Relaxed structures from a DFT study of NH2 adsorbed on bare Ge(100), with buckled dimers (p(2×2))

They can include metastable forms and reference structures, such as a clean host or a free molecule. Learned potentials proposed many of the starting structures, and made any amorphous part.

A slab (Ge56H18N, net moment 1 μB), relaxed in r2SCAN+rVV10 with the first 32 atoms held:
75
Lattice="11.3135 0 0 0 11.3135 0 0 0 27" pbc="T T F"
H 3.683 0.842 5.007
H 9.322 0.855 5
H 4.815 1.974 5.007
H 10.459 1.992 5
H 0.855 3.665 5
H 6.498 3.683 5.007
H 1.992 4.802 5
H 7.63 4.815 5.007
H 3.665 6.511 5
H 9.34 6.498 5.007
H 4.802 7.649 5
H 10.472 7.63 5.007
H 0.842 9.34 5.007
H 6.511 9.322 5
H 1.974 10.472 5.007
H 7.649 10.459 5
Ge 2.828 0 5.938
Ge 8.485 0 5.938
Ge 0 2.828 5.938
Ge 5.657 2.828 5.938
Ge 2.828 5.657 5.938
Ge 8.485 5.657 5.938
Ge 0 8.485 5.938
Ge 5.657 8.485 5.938
Ge 1.414 1.414 7.353
Ge 7.071 1.414 7.353
Ge 4.243 4.243 7.353
Ge 9.899 4.243 7.353
Ge 1.414 7.071 7.353
Ge 7.071 7.071 7.353
Ge 4.243 9.899 7.353
Ge 9.899 9.899 7.353
Ge 11.306 0.008 8.757
Ge 8.526 2.79 8.76
Ge 2.783 2.874 8.762
Ge 0.012 5.644 8.762
Ge 5.648 5.664 8.757
Ge 2.867 8.445 8.76
Ge 8.447 8.524 8.759
Ge 5.662 11.308 8.763
Ge 4.217 1.439 10.088
Ge 7.091 4.229 10.085
Ge 9.881 7.089 10.084
Ge 1.427 9.878 10.086
Ge 9.927 1.398 10.251
Ge 1.395 4.261 10.271
Ge 4.259 7.043 10.251
Ge 7.054 9.917 10.255
Ge 5.662 2.828 11.474
Ge 8.519 5.628 11.463
Ge 0.028 8.45 11.465
Ge 2.828 11.308 11.474
Ge 8.482 0.01 11.701
Ge 11.306 2.823 11.725
Ge 2.834 5.664 11.725
Ge 5.646 8.488 11.701
Ge 9.752 4.226 13.042
Ge 7.168 7.047 13.019
Ge 1.434 7.218 13.044
Ge 9.922 9.802 13.02
Ge 1.572 1.456 13.066
Ge 7.107 1.56 13.064
Ge 4.202 4.084 13.065
Ge 4.097 9.863 13.064
Ge 4.965 0.692 13.843
Ge 6.356 4.904 13.848
Ge 0.752 10.615 13.848
Ge 10.926 6.045 14.196
Ge 9.101 7.869 14.314
Ge 3.272 2.385 14.68
Ge 8.079 3.252 14.661
Ge 2.405 8.894 14.664
N 0.204 5.444 15.836
H 10.808 4.991 16.4
H 0.677 6.142 16.397

A slab (Ge56H18N, net moment 1 μB), relaxed in r2SCAN+rVV10 with the first 32 atoms held:
75
Lattice="11.3135 0 0 0 11.3135 0 0 0 27" pbc="T T F"
H 3.683 0.842 5.007
H 9.322 0.855 5
H 4.815 1.974 5.007
H 10.459 1.992 5
H 0.855 3.665 5
H 6.498 3.683 5.007
H 1.992 4.802 5
H 7.63 4.815 5.007
H 3.665 6.511 5
H 9.34 6.498 5.007
H 4.802 7.649 5
H 10.472 7.63 5.007
H 0.842 9.34 5.007
H 6.511 9.322 5
H 1.974 10.472 5.007
H 7.649 10.459 5
Ge 2.828 0 5.938
Ge 8.485 0 5.938
Ge 0 2.828 5.938
Ge 5.657 2.828 5.938
Ge 2.828 5.657 5.938
Ge 8.485 5.657 5.938
Ge 0 8.485 5.938
Ge 5.657 8.485 5.938
Ge 1.414 1.414 7.353
Ge 7.071 1.414 7.353
Ge 4.243 4.243 7.353
Ge 9.899 4.243 7.353
Ge 1.414 7.071 7.353
Ge 7.071 7.071 7.353
Ge 4.243 9.899 7.353
Ge 9.899 9.899 7.353
Ge 11.305 0.01 8.757
Ge 8.525 2.79 8.76
Ge 2.782 2.875 8.761
Ge 0.012 5.644 8.762
Ge 5.648 5.664 8.759
Ge 2.868 8.444 8.759
Ge 8.448 8.522 8.76
Ge 5.663 11.306 8.762
Ge 4.216 1.438 10.085
Ge 7.091 4.228 10.087
Ge 9.88 7.086 10.085
Ge 1.424 9.876 10.082
Ge 9.926 1.401 10.253
Ge 1.397 4.263 10.273
Ge 4.257 7.043 10.253
Ge 7.055 9.915 10.254
Ge 5.659 2.824 11.471
Ge 8.522 5.622 11.468
Ge 0.032 8.445 11.462
Ge 2.828 11.304 11.467
Ge 8.478 0.013 11.701
Ge 11.305 2.828 11.728
Ge 2.829 5.67 11.731
Ge 5.646 8.489 11.702
Ge 7.165 7.041 13.017
Ge 9.932 9.811 13.009
Ge 1.575 1.452 13.057
Ge 7.109 1.567 13.065
Ge 4.208 4.087 13.06
Ge 9.758 4.229 13.06
Ge 1.416 7.21 13.059
Ge 4.094 9.865 13.063
Ge 4.97 0.692 13.843
Ge 0.761 10.613 13.85
Ge 6.364 4.896 13.857
Ge 10.873 6.078 14.233
Ge 9.09 7.891 14.298
Ge 3.276 2.384 14.665
Ge 8.085 3.245 14.677
Ge 2.406 8.891 14.663
N 11.166 5.595 15.999
H 0.227 4.656 16.082
H 0.478 6.226 16.487

A slab (Ge56H18N, net moment 1 μB), relaxed in r2SCAN+rVV10 with the first 32 atoms held:
75
Lattice="11.3135 0 0 0 11.3135 0 0 0 27" pbc="T T F"
H 3.683 0.842 5.007
H 9.322 0.855 5
H 4.815 1.974 5.007
H 10.459 1.992 5
H 0.855 3.665 5
H 6.498 3.683 5.007
H 1.992 4.802 5
H 7.63 4.815 5.007
H 3.665 6.511 5
H 9.34 6.498 5.007
H 4.802 7.649 5
H 10.472 7.63 5.007
H 0.842 9.34 5.007
H 6.511 9.322 5
H 1.974 10.472 5.007
H 7.649 10.459 5
Ge 2.828 0 5.938
Ge 8.485 0 5.938
Ge 0 2.828 5.938
Ge 5.657 2.828 5.938
Ge 2.828 5.657 5.938
Ge 8.485 5.657 5.938
Ge 0 8.485 5.938
Ge 5.657 8.485 5.938
Ge 1.414 1.414 7.353
Ge 7.071 1.414 7.353
Ge 4.243 4.243 7.353
Ge 9.899 4.243 7.353
Ge 1.414 7.071 7.353
Ge 7.071 7.071 7.353
Ge 4.243 9.899 7.353
Ge 9.899 9.899 7.353
Ge 11.307 0.006 8.763
Ge 8.523 2.79 8.759
Ge 2.79 2.869 8.76
Ge 0.008 5.65 8.757
Ge 5.644 5.67 8.762
Ge 2.874 8.439 8.762
Ge 8.444 8.524 8.76
Ge 5.664 11.305 8.757
Ge 4.231 1.436 10.086
Ge 7.089 4.226 10.083
Ge 9.879 7.084 10.086
Ge 1.439 9.874 10.088
Ge 9.916 1.397 10.255
Ge 1.397 4.27 10.251
Ge 4.26 7.052 10.272
Ge 7.043 9.916 10.251
Ge 2.829 0.005 11.474
Ge 5.629 2.864 11.464
Ge 8.451 5.686 11.463
Ge 11.309 8.486 11.475
Ge 0.009 2.825 11.701
Ge 2.822 5.649 11.725
Ge 5.664 8.49 11.725
Ge 8.487 11.303 11.702
Ge 7.045 1.51 13.019
Ge 4.223 4.095 13.043
Ge 9.799 4.265 13.02
Ge 7.216 7.087 13.043
Ge 1.558 1.448 13.062
Ge 1.453 7.228 13.066
Ge 9.861 9.752 13.065
Ge 4.083 9.856 13.066
Ge 4.901 0.697 13.848
Ge 10.613 6.408 13.849
Ge 0.69 10.62 13.844
Ge 6.043 5.266 14.197
Ge 7.867 3.442 14.313
Ge 3.25 2.419 14.661
Ge 8.89 8.059 14.662
Ge 2.383 8.927 14.681
N 5.442 5.865 15.836
H 4.973 5.162 16.394
H 6.147 6.323 16.401

A slab (Ge56H18N, net moment 1 μB), relaxed in r2SCAN+rVV10 with the first 32 atoms held:
75
Lattice="11.3135 0 0 0 11.3135 0 0 0 27" pbc="T T F"
H 3.683 0.842 5.007
H 9.322 0.855 5
H 4.815 1.974 5.007
H 10.459 1.992 5
H 0.855 3.665 5
H 6.498 3.683 5.007
H 1.992 4.802 5
H 7.63 4.815 5.007
H 3.665 6.511 5
H 9.34 6.498 5.007
H 4.802 7.649 5
H 10.472 7.63 5.007
H 0.842 9.34 5.007
H 6.511 9.322 5
H 1.974 10.472 5.007
H 7.649 10.459 5
Ge 2.828 0 5.938
Ge 8.485 0 5.938
Ge 0 2.828 5.938
Ge 5.657 2.828 5.938
Ge 2.828 5.657 5.938
Ge 8.485 5.657 5.938
Ge 0 8.485 5.938
Ge 5.657 8.485 5.938
Ge 1.414 1.414 7.353
Ge 7.071 1.414 7.353
Ge 4.243 4.243 7.353
Ge 9.899 4.243 7.353
Ge 1.414 7.071 7.353
Ge 7.071 7.071 7.353
Ge 4.243 9.899 7.353
Ge 9.899 9.899 7.353
Ge 2.797 2.86 8.749
Ge 0.022 5.64 8.743
Ge 8.444 8.527 8.747
Ge 5.668 11.296 8.749
Ge 11.3 0.008 8.77
Ge 8.503 2.809 8.775
Ge 5.646 5.671 8.771
Ge 2.866 8.449 8.775
Ge 9.902 7.095 10.041
Ge 4.212 1.402 10.066
Ge 7.061 4.229 10.133
Ge 1.435 9.89 10.111
Ge 1.411 4.261 10.236
Ge 7.048 9.907 10.246
Ge 9.901 1.408 10.259
Ge 4.267 7.06 10.281
Ge 8.496 5.72 11.437
Ge 5.594 2.797 11.472
Ge 11.298 8.475 11.465
Ge 2.853 11.301 11.493
Ge 0.052 2.798 11.691
Ge 2.832 5.634 11.721
Ge 5.654 8.519 11.746
Ge 8.485 11.294 11.705
Ge 6.881 1.347 13.013
Ge 9.941 4.368 12.981
Ge 1.492 7.248 13.047
Ge 7.295 7.173 13.037
Ge 1.603 1.449 13.083
Ge 4.13 3.993 13.063
Ge 9.885 9.76 13.064
Ge 4.123 9.939 13.087
Ge 7.84 3.452 13.808
Ge 6.142 5.166 13.846
Ge 0.732 10.609 13.819
Ge 10.668 6.491 13.906
Ge 4.983 0.563 14.351
Ge 2.421 8.939 14.642
Ge 8.912 8.118 14.719
Ge 3.203 2.407 14.788
N 7.037 4.283 15.502
H 6.455 3.691 16.088
H 7.625 4.871 16.083

A slab (Ge56H18N, net moment 1 μB), relaxed in r2SCAN+rVV10 with the first 32 atoms held:
75
Lattice="11.3135 0 0 0 11.3135 0 0 0 27" pbc="T T F"
H 3.683 0.842 5.007
H 9.322 0.855 5
H 4.815 1.974 5.007
H 10.459 1.992 5
H 0.855 3.665 5
H 6.498 3.683 5.007
H 1.992 4.802 5
H 7.63 4.815 5.007
H 3.665 6.511 5
H 9.34 6.498 5.007
H 4.802 7.649 5
H 10.472 7.63 5.007
H 0.842 9.34 5.007
H 6.511 9.322 5
H 1.974 10.472 5.007
H 7.649 10.459 5
Ge 2.828 0 5.938
Ge 8.485 0 5.938
Ge 0 2.828 5.938
Ge 5.657 2.828 5.938
Ge 2.828 5.657 5.938
Ge 8.485 5.657 5.938
Ge 0 8.485 5.938
Ge 5.657 8.485 5.938
Ge 1.414 1.414 7.353
Ge 7.071 1.414 7.353
Ge 4.243 4.243 7.353
Ge 9.899 4.243 7.353
Ge 1.414 7.071 7.353
Ge 7.071 7.071 7.353
Ge 4.243 9.899 7.353
Ge 9.899 9.899 7.353
Ge 11.305 0.009 8.762
Ge 8.53 2.783 8.76
Ge 2.797 2.864 8.761
Ge 0.003 5.651 8.759
Ge 5.641 5.673 8.756
Ge 2.874 8.439 8.76
Ge 8.449 8.517 8.762
Ge 5.662 11.311 8.759
Ge 4.243 1.448 10.105
Ge 7.087 4.228 10.067
Ge 9.866 7.072 10.105
Ge 1.439 9.876 10.081
Ge 1.393 4.261 10.239
Ge 7.052 9.92 10.239
Ge 9.919 1.394 10.267
Ge 4.262 7.052 10.268
Ge 2.83 0.004 11.469
Ge 5.67 2.871 11.482
Ge 8.443 5.644 11.483
Ge 11.31 8.484 11.468
Ge 0.004 2.843 11.707
Ge 2.812 5.645 11.707
Ge 5.668 8.501 11.707
Ge 8.47 11.309 11.708
Ge 7.08 1.552 13.039
Ge 4.204 4.085 13.032
Ge 9.76 4.231 13.04
Ge 7.227 7.109 13.032
Ge 1.556 1.446 13.054
Ge 1.452 7.223 13.053
Ge 9.867 9.756 13.054
Ge 4.089 9.859 13.054
Ge 4.936 0.69 13.821
Ge 10.621 6.375 13.821
Ge 0.692 10.62 13.846
Ge 5.746 5.567 14.247
Ge 3.269 2.388 14.643
Ge 8.925 8.043 14.643
Ge 8.44 2.872 14.707
Ge 2.391 8.92 14.669
N 6.99 4.327 15.237
H 6.383 3.796 15.862
H 7.525 4.938 15.854
